Relaxed point defects in LaBi15W8O48 (P1)

Each is one defect in a periodic cell, named by the atoms that it adds and removes. Nearby atoms may have rearranged, and its site needn't be the most stable one. Unless it was free, the lattice is the bulk crystal's, which may come from another functional.

O in place of one W atom (Bi30La2O97W15, charge +4), loosely relaxed in r2SCAN+rVV10:
144
Lattice="-10.8528 0.0069 -0.0082 -0.0083 -0.0165 -10.8533 0.0105 -16.3984 -0.0247" pbc="T T T"
W -8.154 -4.116 -10.851
W -2.738 -4.08 -10.859
W -10.666 -12.167 -10.783
W -5.31 -12.111 -10.764
O -3.179 -5.874 -10.493
O -7.847 -2.293 -10.483
O -10.527 -13.946 -10.386
O -8.521 -5.914 -10.439
O -2.41 -2.31 -10.393
O -4.617 -13.926 -10.277
O -0.281 -10.445 -10.214
O -2.018 -13.131 -9.687
O -4.188 -8.278 -9.568
O -1.511 -7.996 -9.592
O -9.829 -3.777 -9.551
O -4.422 -3.783 -9.551
O -1.478 -16.201 -9.483
O -6.934 -12.742 -9.527
O -9.628 -8.219 -9.494
O -6.861 -8.176 -9.525
O -4.107 -0.047 -9.451
O -6.788 -16.377 -9.446
O -9.567 -0.057 -9.396
O -9.543 -11.956 -8.998
O -4.675 -11.309 -9.022
O -1.619 -4.444 -9.03
O -7.089 -4.321 -9.02
O -2.642 -12.901 -8.532
Bi -5.584 -9.423 -8.362
Bi -2.981 -6.794 -8.368
Bi -0.269 -9.126 -8.313
Bi -8.265 -6.924 -8.284
Bi -5.434 -15.185 -8.188
W -5.515 -4.097 -8.159
W -0.068 -4.111 -8.15
Bi -8.104 -1.302 -8.198
Bi -2.645 -1.278 -8.158
Bi -10.747 -15.129 -8.135
W -8.021 -12.416 -8.121
O -3.085 -13.983 -7.993
O -7.435 -10.564 -7.95
O -5.138 -5.911 -7.917
O -8.441 -14.169 -7.78
O -10.435 -5.863 -7.822
O -1.646 -10.478 -7.733
O -5.77 -2.283 -7.688
O -0.407 -2.286 -7.743
O -4.164 -8.577 -6.937
O -9.652 -8.422 -6.874
O -6.748 -8.29 -6.877
O -3.815 -3.85 -6.862
O -6.79 -16.397 -6.765
O -1.361 -16.377 -6.768
O -4.064 -16.339 -6.779
O -6.462 -12.712 -6.79
O -1.433 -7.994 -6.826
O -9.249 -3.738 -6.816
O -0.845 -12.846 -6.734
O -9.516 -0.037 -6.687
O -6.583 -4.386 -6.356
O -9.103 -11.98 -6.317
O -1.152 -4.377 -6.337
O -3.795 -11.94 -6.241
Bi -2.472 -9.708 -5.772
Bi -5.364 -7.13 -5.578
La -8.109 -9.78 -5.485
Bi -10.785 -6.943 -5.526
W -8.117 -4.094 -5.459
W -2.707 -4.095 -5.463
Bi -5.544 -1.335 -5.536
Bi -0.109 -1.314 -5.515
Bi -8.199 -15.164 -5.437
Bi -2.793 -15.14 -5.42
W -10.697 -12.369 -5.413
W -5.277 -12.369 -5.428
O -8.526 -5.881 -5.182
O -4.987 -14.207 -5.071
O -0.312 -10.592 -5.079
O -3.086 -5.871 -5.104
O -2.437 -2.256 -5.066
O -5.865 -10.664 -4.986
O -7.739 -2.274 -5.023
O -10.31 -14.137 -4.901
O -9.491 -8.286 -4.142
O -4.077 -8.268 -4.144
O -6.766 -8.205 -4.134
O -1.331 -8.19 -4.135
O -9.773 -3.761 -4.105
O -4.385 -3.78 -4.132
O -3.955 -16.365 -3.989
O -1.297 -16.373 -4.031
O -6.947 -12.842 -4.015
O -9.433 -0.032 -3.967
O -6.724 -0.004 -3.982
O -1.485 -12.716 -3.949
O -4.193 -12.269 -3.558
O -9.522 -11.981 -3.604
O -7.033 -4.383 -3.631
O -1.615 -4.269 -3.634
Bi -2.805 -6.949 -2.971
Bi -0.105 -9.452 -2.872
Bi -8.184 -6.957 -2.928
Bi -10.718 -15.093 -2.795
Bi -5.38 -15.119 -2.836
Bi -5.48 -9.464 -2.81
Bi -8.063 -1.325 -2.786
Bi -2.615 -1.316 -2.84
W -8.018 -12.356 -2.678
W -5.485 -4.088 -2.75
W -0.066 -4.052 -2.74
W -2.652 -12.272 -2.635
O -2.378 -10.471 -2.566
O -7.623 -10.542 -2.493
O -10.585 -5.864 -2.471
O -5.051 -5.865 -2.404
O -5.808 -2.288 -2.287
O -8.556 -14.087 -2.164
O -0.348 -2.256 -2.248
O -2.836 -14.043 -1.867
O -9.515 -8.138 -1.463
O -6.748 -8.096 -1.5
O -4.022 -8.187 -1.373
O -1.331 -8.166 -1.405
O -9.29 -3.874 -1.366
O -3.842 -3.771 -1.385
O -6.871 -16.363 -1.318
O -6.437 -12.668 -1.255
O -0.991 -12.254 -1.25
O -9.606 -0.038 -1.258
O -4.201 -0.029 -1.291
O -1.497 -16.357 -1.25
O -3.816 -11.81 -0.89
O -6.617 -4.39 -0.917
O -1.2 -4.38 -0.921
O -9.15 -11.821 -0.84
Bi -5.41 -6.871 -0.267
Bi -10.796 -6.782 -0.346
La -8.183 -9.559 -0.174
Bi -2.944 -15.262 -0.06
Bi -8.282 -15.156 -0.078
Bi -2.657 -9.397 -0.144
Bi -5.632 -1.351 -0.112
Bi -0.149 -1.274 -0.05
O -5.976 -10.384 -0.036

O in place of one W atom (Bi30La2O97W15, charge -2, atomic moments summing to 1.7 μB), loosely relaxed in r2SCAN+rVV10:
144
Lattice="-10.8528 0.0069 -0.0082 -0.0083 -0.0165 -10.8533 0.0105 -16.3984 -0.0247" pbc="T T T"
W -8.117 -4.127 -10.863
W -2.694 -4.097 -10.849
O -10.334 -14.136 -10.687
O -0.051 -10.446 -10.693
O -5.147 -14.203 -10.507
O -5.738 -10.607 -10.481
O -8.494 -5.918 -10.534
O -3.084 -5.87 -10.469
O -7.834 -2.316 -10.435
O -2.398 -2.283 -10.426
O -1.467 -12.623 -9.869
O -7.052 -12.641 -9.584
O -9.793 -3.832 -9.55
O -9.459 -16.404 -9.468
O -1.336 -16.342 -9.465
O -9.528 -8.271 -9.465
O -4.085 -8.235 -9.457
O -1.373 -8.177 -9.481
O -4.38 -3.779 -9.541
O -6.77 -8.238 -9.445
O -6.764 -0.048 -9.434
O -4.065 -0.027 -9.423
O -9.666 -12.096 -9.081
O -7.023 -4.381 -9.04
O -1.601 -4.345 -9.015
O -4.46 -12.173 -8.873
O -3.289 -12.667 -8.363
Bi -10.746 -15.08 -8.274
Bi -5.443 -15.141 -8.258
O -3.236 -14.022 -8.261
W -8.138 -12.33 -8.171
Bi -5.488 -9.49 -8.164
Bi -0.137 -9.517 -8.216
Bi -8.201 -7.059 -8.193
Bi -2.831 -6.91 -8.229
W -5.473 -4.107 -8.152
Bi -8.094 -1.288 -8.238
Bi -2.635 -1.245 -8.213
W -0.039 -4.1 -8.138
O -7.779 -10.498 -7.952
O -2.467 -10.17 -7.875
O -5.034 -5.889 -7.861
O -10.504 -5.872 -7.807
O -8.436 -14.132 -7.717
O -5.778 -2.305 -7.686
O -0.316 -2.27 -7.73
O -0.91 -12.602 -6.959
O -9.58 -16.359 -6.755
O -4.123 -16.346 -6.761
O -1.418 -16.301 -6.766
O -6.493 -12.529 -6.838
O -9.508 -8.285 -6.783
O -6.737 -8.21 -6.758
O -1.338 -8.184 -6.775
O -9.225 -3.806 -6.82
O -3.802 -3.828 -6.824
O -6.874 -16.396 -6.733
O -4.037 -8.212 -6.728
O -9.173 -11.978 -6.32
O -6.58 -4.42 -6.347
O -1.138 -4.34 -6.321
O -3.848 -11.972 -6.116
Bi -2.612 -9.55 -5.579
Bi -8.249 -15.096 -5.499
W -10.836 -12.283 -5.536
Bi -10.727 -6.983 -5.523
Bi -5.389 -6.993 -5.481
Bi -5.561 -1.275 -5.527
Bi -0.134 -1.23 -5.53
Bi -2.846 -15.122 -5.429
W -5.402 -12.305 -5.388
La -8.133 -9.762 -5.428
W -8.113 -4.114 -5.439
W -2.688 -4.083 -5.431
O -0.301 -10.454 -5.241
O -8.528 -5.896 -5.105
O -3.054 -5.868 -5.057
O -10.523 -14.063 -5.004
O -5.134 -14.141 -5.014
O -5.841 -10.494 -5.034
O -7.769 -2.307 -5.027
O -2.421 -2.264 -5.028
O -1.674 -12.465 -4.241
O -1.353 -16.317 -4.053
O -7.09 -12.577 -4.088
O -9.78 -3.784 -4.12
O -4.37 -3.803 -4.127
O -6.738 -16.366 -4.029
O -4.008 -16.394 -4.021
O -9.53 -8.267 -4.036
O -6.79 -8.171 -4.024
O -4.112 -8.209 -4.031
O -1.393 -8.174 -4.046
O -9.48 -0.024 -4.014
O -9.716 -11.938 -3.645
O -7.016 -4.392 -3.617
O -1.597 -4.308 -3.599
O -4.316 -12.077 -3.527
Bi -10.728 -15.083 -2.787
Bi -5.358 -15.119 -2.807
W -2.697 -12.293 -2.76
Bi -5.528 -9.483 -2.788
Bi -0.149 -9.453 -2.752
Bi -8.21 -7.009 -2.767
Bi -2.824 -6.932 -2.823
Bi -8.052 -1.266 -2.781
Bi -2.606 -1.254 -2.765
W -8.244 -12.259 -2.678
W -5.465 -4.104 -2.732
W -0.033 -4.088 -2.721
O -7.723 -10.427 -2.554
O -8.472 -14.126 -2.363
O -2.903 -14.116 -2.371
O -2.402 -10.489 -2.358
O -10.518 -5.862 -2.406
O -5.039 -5.881 -2.395
O -5.752 -2.298 -2.309
O -0.311 -2.27 -2.27
O -0.893 -12.498 -1.639
O -6.418 -12.558 -1.466
O -9.503 -8.245 -1.366
O -9.223 -3.821 -1.394
O -3.795 -3.805 -1.388
O -1.376 -16.37 -1.314
O -6.731 -8.192 -1.345
O -4.011 -8.226 -1.273
O -1.332 -8.165 -1.312
O -9.513 -0.037 -1.307
O -6.804 0.002 -1.334
O -4.095 -0.032 -1.303
O -3.75 -12.134 -0.85
O -9.017 -11.952 -0.919
O -6.567 -4.369 -0.914
O -1.144 -4.348 -0.894
Bi -2.819 -15.109 -0.079
Bi -8.259 -15.049 -0.149
La -8.155 -9.766 -0.051
Bi -2.612 -9.463 -0.058
Bi -10.709 -6.96 -0.075
Bi -5.396 -6.994 -0.071
Bi -5.533 -1.277 -0.093
Bi -0.095 -1.263 -0.078
W -5.347 -12.369 -0.05
W -0.077 -12.311 -0.022

O in place of one W atom (Bi30La2O97W15, charge -4), loosely relaxed in r2SCAN+rVV10:
144
Lattice="-10.8528 0.0069 -0.0082 -0.0083 -0.0165 -10.8533 0.0105 -16.3984 -0.0247" pbc="T T T"
W -5.413 -12.276 -10.858
W -8.125 -4.12 -10.861
Bi -8.231 -15.121 -10.84
W -10.737 -12.231 -10.738
O -10.576 -14.128 -10.568
O -5.745 -10.447 -10.617
O -5.14 -14.12 -10.507
O -8.503 -5.927 -10.538
O -3.079 -5.921 -10.488
O -7.834 -2.338 -10.39
O -2.442 -2.338 -10.439
O -6.966 -12.576 -9.587
O -1.738 -12.471 -9.645
O -9.813 -3.873 -9.563
O -4.397 -3.857 -9.569
O -1.345 -16.409 -9.494
O -9.544 -8.265 -9.493
O -6.785 -8.165 -9.494
O -4.124 -8.214 -9.493
O -1.403 -8.176 -9.495
O -9.518 -0.104 -9.468
O -6.745 -16.384 -9.427
O -4.031 -16.399 -9.432
O -10.149 -11.89 -9.112
O -4.339 -12.014 -9.018
O -7.037 -4.42 -9.028
O -1.606 -4.403 -9.029
O -7.698 -10.484 -8.552
O -7.666 -11.941 -8.504
Bi -10.636 -15.006 -8.286
Bi -5.349 -15.045 -8.265
Bi -5.521 -9.514 -8.283
Bi -2.857 -6.931 -8.276
W -2.76 -12.275 -8.178
Bi -0.139 -9.467 -8.231
Bi -8.214 -7.026 -8.234
W -5.482 -4.105 -8.157
Bi -2.614 -1.221 -8.154
W -0.052 -4.129 -8.144
Bi -8.06 -1.223 -8.142
O -8.542 -14.424 -8.009
O -2.998 -14.08 -7.782
O -2.404 -10.466 -7.815
O -10.493 -5.913 -7.799
O -5.063 -5.903 -7.814
O -5.776 -2.305 -7.758
O -0.321 -2.332 -7.734
O -1.036 -12.496 -6.917
O -9.506 -8.327 -6.812
O -6.775 -8.295 -6.823
O -4.034 -8.254 -6.751
O -1.328 -8.191 -6.754
O -9.211 -3.842 -6.847
O -3.794 -3.819 -6.848
O -4.106 -16.351 -6.707
O -1.403 -16.402 -6.703
O -6.79 -16.298 -6.741
O -9.568 -0.02 -6.711
O -6.308 -12.977 -6.632
O -3.756 -12.058 -6.288
O -6.555 -4.369 -6.331
O -1.158 -4.405 -6.327
O -9.206 -11.98 -6.187
Bi -8.23 -14.766 -5.947
Bi -5.412 -7.031 -5.56
Bi -2.754 -15.118 -5.466
W -10.818 -12.279 -5.486
Bi -2.609 -9.49 -5.52
Bi -10.709 -6.987 -5.537
La -8.15 -9.79 -5.44
W -8.107 -4.099 -5.448
W -2.706 -4.103 -5.442
Bi -5.535 -1.167 -5.431
Bi -0.038 -1.214 -5.439
W -5.272 -12.366 -5.341
O -5.859 -10.588 -5.166
O -10.586 -14.107 -5.13
O -0.291 -10.46 -5.116
O -8.471 -5.913 -5.132
O -3.14 -5.884 -5.079
O -7.847 -2.286 -5.051
O -2.419 -2.322 -4.987
O -4.912 -14.142 -4.791
O -7.072 -12.643 -4.098
O -1.605 -12.511 -4.119
O -9.521 -8.283 -4.062
O -6.8 -8.24 -4.065
O -4.117 -8.245 -4.071
O -1.406 -8.151 -4.054
O -9.796 -3.854 -4.15
O -4.399 -3.806 -4.139
O -6.674 -16.353 -3.969
O -1.311 -16.366 -4.002
O -9.491 -0.014 -3.97
O -3.998 -0.041 -3.963
O -9.74 -12.12 -3.586
O -1.599 -4.399 -3.607
O -7.053 -4.324 -3.606
O -4.23 -11.966 -3.548
Bi -10.704 -15.112 -2.779
Bi -5.509 -9.485 -2.785
Bi -8.211 -7.018 -2.818
Bi -2.862 -6.904 -2.849
Bi -8.056 -1.184 -2.795
Bi -5.281 -15.086 -2.745
W -8.176 -12.34 -2.711
Bi -0.177 -9.467 -2.728
W -5.484 -4.089 -2.734
W -0.038 -4.111 -2.736
Bi -2.606 -1.279 -2.75
W -2.621 -12.313 -2.632
O -7.825 -10.478 -2.564
O -3.066 -14.127 -2.36
O -2.384 -10.421 -2.381
O -10.483 -5.882 -2.381
O -5.1 -5.893 -2.444
O -5.692 -2.298 -2.251
O -0.313 -2.309 -2.328
O -8.438 -14.115 -2.213
O -6.468 -12.477 -1.464
O -1.145 -12.578 -1.416
O -9.515 -8.222 -1.375
O -6.742 -8.186 -1.393
O -4.054 -8.223 -1.361
O -1.368 -8.097 -1.356
O -3.783 -3.888 -1.418
O -9.223 -3.815 -1.397
O -1.362 -16.361 -1.326
O -9.532 -0.008 -1.267
O -6.835 -16.387 -1.236
O -4.073 -0.059 -1.248
O -9.156 -11.958 -0.855
O -3.808 -12.033 -0.856
O -6.573 -4.373 -0.91
O -1.134 -4.375 -0.903
Bi -2.582 -9.509 -0.163
Bi -2.769 -15.123 -0.074
O -0.38 -10.373 -0.085
La -8.125 -9.721 -0.075
Bi -5.387 -6.975 -0.112
Bi -10.728 -6.921 -0.115
W -2.686 -4.114 -0.01
Bi -5.524 -1.264 -0.031
Bi -0.093 -1.259 -0.034

O in place of one W atom (Bi30La2O97W15, charge +1, atomic moments summing to 0.9 μB), loosely relaxed in r2SCAN+rVV10:
144
Lattice="-10.8528 0.0069 -0.0082 -0.0083 -0.0165 -10.8533 0.0105 -16.3984 -0.0247" pbc="T T T"
W -8.136 -4.048 -10.848
O -2.079 -2.62 -10.693
O -5.859 -10.599 -10.581
O -0.22 -10.452 -10.635
O -8.429 -5.868 -10.645
O -5.072 -14.178 -10.497
O -10.558 -14.078 -10.462
O -3.744 -5.956 -10.402
O -7.925 -2.213 -10.368
O -7.068 -12.672 -9.579
O -1.616 -12.466 -9.635
O -4.055 -8.402 -9.547
O -1.351 -8.129 -9.528
O -6.646 -8.039 -9.533
O -9.795 -3.905 -9.519
O -4.501 -3.509 -9.493
O -4.047 -0.155 -9.481
O -1.326 -0.124 -9.489
O -9.442 -8.238 -9.437
O -9.466 -0.008 -9.435
O -6.751 -0.017 -9.424
O -4.286 -12.09 -9.099
O -9.685 -11.993 -9.103
O -7.068 -4.331 -9.011
O -1.569 -4.565 -8.81
Bi -2.934 -6.761 -8.428
Bi -10.779 -15.163 -8.259
Bi -5.316 -15.222 -8.265
W -8.163 -12.333 -8.194
W -2.727 -12.309 -8.216
Bi -5.478 -9.457 -8.186
Bi -0.125 -9.372 -8.182
Bi -8.2 -6.915 -8.195
W -5.489 -4.016 -8.162
Bi -2.622 -1.368 -8.165
Bi -8.07 -1.306 -8.187
W -0.035 -4.127 -8.083
O -7.753 -10.507 -7.966
O -8.568 -14.104 -7.757
O -2.898 -14.129 -7.801
O -2.402 -10.515 -7.828
O -5.014 -5.809 -7.803
O -0.305 -2.281 -7.765
O -10.387 -5.877 -7.644
O -5.897 -2.261 -7.587
O -6.518 -12.621 -6.856
O -0.995 -12.526 -6.916
O -9.496 -8.215 -6.781
O -6.754 -8.155 -6.84
O -4.076 -8.214 -6.807
O -1.332 -8.138 -6.761
O -3.743 -3.692 -6.82
O -6.827 -16.343 -6.728
O -9.204 -3.76 -6.704
O -4.09 -0.116 -6.745
O -1.449 -0.092 -6.715
O -9.587 -0.016 -6.713
O -3.841 -12.122 -6.395
O -9.196 -11.952 -6.336
O -6.576 -4.407 -6.259
O -1.101 -4.217 -6.202
Bi -2.623 -9.413 -5.574
Bi -10.745 -6.888 -5.553
Bi -5.361 -6.906 -5.594
Bi -2.81 -15.21 -5.534
Bi -8.248 -15.116 -5.515
W -5.369 -12.365 -5.482
W -10.81 -12.254 -5.496
La -8.132 -9.68 -5.502
Bi -5.616 -1.329 -5.475
Bi -0.053 -1.329 -5.512
W -2.721 -4.133 -5.405
O -3.027 -5.934 -5.251
W -8.076 -4.104 -5.339
O -5.792 -10.554 -5.161
O -0.278 -10.452 -5.167
O -5.102 -14.16 -5.04
O -10.544 -14.044 -5.035
O -8.548 -5.888 -5.029
O -7.804 -2.256 -4.957
O -2.516 -2.358 -4.69
O -4.494 -4.071 -4.265
O -7.053 -12.599 -4.155
O -1.619 -12.506 -4.199
O -4.101 -8.176 -4.092
O -9.527 0 -4.061
O -6.793 -16.314 -4.024
O -9.536 -8.239 -4.047
O -6.8 -8.2 -4.049
O -1.411 -8.184 -4.037
O -9.81 -3.752 -4.02
O -4.017 -0.105 -3.957
O -1.357 -0.044 -3.999
O -4.283 -12.068 -3.672
O -9.662 -11.947 -3.667
O -1.588 -4.542 -3.583
O -6.98 -4.392 -3.552
Bi -5.474 -9.5 -2.915
Bi -5.339 -15.181 -2.797
Bi -10.778 -15.127 -2.842
W -8.145 -12.311 -2.754
W -2.724 -12.303 -2.785
Bi -0.088 -9.44 -2.801
Bi -8.211 -6.944 -2.848
Bi -2.763 -6.937 -2.816
Bi -8.059 -1.309 -2.814
W -0.09 -4.132 -2.675
W -5.371 -3.971 -2.694
Bi -2.642 -1.325 -2.745
O -5.992 -2.17 -2.538
O -8.53 -14.091 -2.353
O -7.708 -10.504 -2.436
O -2.357 -10.518 -2.41
O -2.934 -14.105 -2.337
O -10.467 -5.863 -2.303
O -0.675 -2.345 -2.3
O -4.986 -5.69 -2.032
O -3.74 -3.015 -2.019
O -0.984 -12.524 -1.483
O -6.486 -12.657 -1.443
O -3.938 -8.32 -1.403
O -9.431 -8.249 -1.361
O -6.621 -8.128 -1.373
O -1.291 -8.122 -1.355
O -9.593 -16.345 -1.317
O -6.827 -16.348 -1.32
O -9.302 -3.679 -1.348
O -4.071 -0.147 -1.339
O -1.475 -0.134 -1.304
O -3.837 -12.057 -0.961
O -9.168 -11.986 -0.896
O -6.559 -4.071 -0.867
O -1.065 -4.477 -0.738
O -2.238 -3.845 -0.308
Bi -5.221 -7.172 -0.161
Bi -2.805 -15.222 -0.085
Bi -8.226 -15.116 -0.109
W -5.363 -12.351 -0.057
W -10.79 -12.27 -0.065
Bi -2.471 -9.516 -0.098
Bi -10.646 -6.922 -0.098
Bi -5.594 -1.362 -0.105
La -8.12 -9.708 -0.023
Bi -10.808 -1.319 -0.047

O in place of one W atom (Bi30La2O97W15, charge +3, atomic moments summing to 0.9 μB), loosely relaxed in r2SCAN+rVV10:
144
Lattice="-10.8528 0.0069 -0.0082 -0.0083 -0.0165 -10.8533 0.0105 -16.3984 -0.0247" pbc="T T T"
Bi -2.925 -15.201 -10.872
W -8.148 -4.114 -10.855
W -2.735 -4.083 -10.858
W -10.69 -12.215 -10.782
W -5.324 -12.09 -10.755
O -10.435 -14.003 -10.486
O -3.167 -5.879 -10.493
O -7.838 -2.3 -10.485
O -8.525 -5.916 -10.443
O -2.43 -2.306 -10.394
O -4.669 -13.913 -10.289
O -0.304 -10.483 -10.2
O -1.865 -13.304 -9.726
O -4.207 -8.274 -9.564
O -1.517 -8.007 -9.589
O -9.832 -3.783 -9.559
O -4.429 -3.802 -9.56
O -4.059 -16.407 -9.464
O -1.433 -16.246 -9.479
O -6.987 -12.68 -9.549
O -9.635 -8.232 -9.501
O -6.88 -8.18 -9.536
O -6.755 -16.394 -9.441
O -9.538 -0.057 -9.406
O -9.612 -12.029 -8.965
O -4.727 -11.283 -9.001
O -1.619 -4.428 -9.022
O -7.09 -4.323 -9.016
O -2.652 -13 -8.614
Bi -5.609 -9.425 -8.366
Bi -2.989 -6.809 -8.36
Bi -0.273 -9.145 -8.322
Bi -8.275 -6.926 -8.285
Bi -10.763 -15.118 -8.173
Bi -5.419 -15.15 -8.173
W -5.512 -4.101 -8.159
W -0.065 -4.104 -8.15
Bi -8.086 -1.294 -8.195
Bi -2.633 -1.265 -8.155
W -8.053 -12.41 -8.116
O -2.99 -14.126 -8.004
O -7.498 -10.544 -7.964
O -5.14 -5.918 -7.912
O -8.391 -14.178 -7.769
O -10.444 -5.864 -7.822
O -1.651 -10.489 -7.732
O -5.746 -2.287 -7.69
O -0.39 -2.28 -7.746
O -4.167 -8.582 -6.942
O -9.648 -8.418 -6.882
O -6.753 -8.293 -6.879
O -3.803 -3.866 -6.868
O -4.072 -16.358 -6.757
O -1.36 -16.352 -6.757
O -6.451 -12.662 -6.817
O -1.432 -8.005 -6.828
O -9.239 -3.751 -6.825
O -0.844 -12.854 -6.73
O -9.525 -0.022 -6.692
O -6.811 -0.01 -6.721
O -9.106 -11.995 -6.298
O -6.579 -4.383 -6.349
O -1.143 -4.362 -6.329
O -3.788 -11.947 -6.244
Bi -2.479 -9.711 -5.774
Bi -5.366 -7.127 -5.574
La -8.121 -9.785 -5.489
Bi -10.788 -6.941 -5.531
W -8.118 -4.094 -5.458
W -2.704 -4.09 -5.46
Bi -5.529 -1.319 -5.523
Bi -0.102 -1.286 -5.504
Bi -8.195 -15.169 -5.442
Bi -2.796 -15.122 -5.43
W -10.714 -12.37 -5.404
W -5.284 -12.352 -5.44
O -8.525 -5.89 -5.182
O -5.006 -14.187 -5.081
O -0.307 -10.575 -5.099
O -3.073 -5.875 -5.102
O -5.863 -10.638 -5.007
O -7.763 -2.283 -5.019
O -2.453 -2.256 -5.048
O -10.326 -14.127 -4.872
O -9.502 -8.285 -4.14
O -4.083 -8.261 -4.147
O -6.78 -8.199 -4.136
O -1.34 -8.193 -4.138
O -9.789 -3.782 -4.115
O -4.393 -3.799 -4.142
O -6.716 -16.391 -4.005
O -3.966 -16.36 -3.986
O -1.3 -16.358 -4.015
O -6.956 -12.801 -4.022
O -1.512 -12.675 -3.958
O -9.437 -0.033 -3.965
O -9.536 -11.967 -3.587
O -7.038 -4.38 -3.624
O -1.625 -4.269 -3.62
O -4.211 -12.238 -3.55
Bi -2.815 -6.943 -2.969
Bi -0.116 -9.453 -2.877
Bi -8.197 -6.952 -2.927
Bi -10.71 -15.09 -2.774
Bi -5.374 -15.116 -2.82
Bi -5.5 -9.465 -2.811
Bi -8.059 -1.315 -2.774
Bi -2.614 -1.278 -2.806
W -8.022 -12.348 -2.67
W -5.484 -4.092 -2.75
W -0.07 -4.049 -2.737
W -2.67 -12.26 -2.628
O -7.64 -10.522 -2.502
O -2.393 -10.457 -2.526
O -10.593 -5.866 -2.458
O -5.053 -5.873 -2.409
O -5.781 -2.293 -2.286
O -0.336 -2.252 -2.256
O -8.541 -14.088 -2.186
O -2.865 -14.03 -1.875
O -9.518 -8.147 -1.455
O -6.761 -8.088 -1.504
O -4.031 -8.188 -1.376
O -1.335 -8.171 -1.401
O -9.277 -3.878 -1.377
O -3.826 -3.791 -1.396
O -6.84 -16.371 -1.326
O -4.161 -16.388 -1.291
O -6.451 -12.642 -1.267
O -0.985 -12.274 -1.276
O -9.573 -0.044 -1.257
O -1.481 -16.317 -1.227
O -3.813 -11.806 -0.864
O -6.612 -4.399 -0.917
O -1.186 -4.359 -0.908
O -9.166 -11.826 -0.823
Bi -5.419 -6.878 -0.264
Bi -10.803 -6.786 -0.342
La -8.186 -9.584 -0.178
Bi -2.666 -9.408 -0.151
Bi -8.247 -15.151 -0.074
O -5.968 -10.354 -0.084
Bi -5.592 -1.321 -0.093
Bi -0.134 -1.255 -0.034
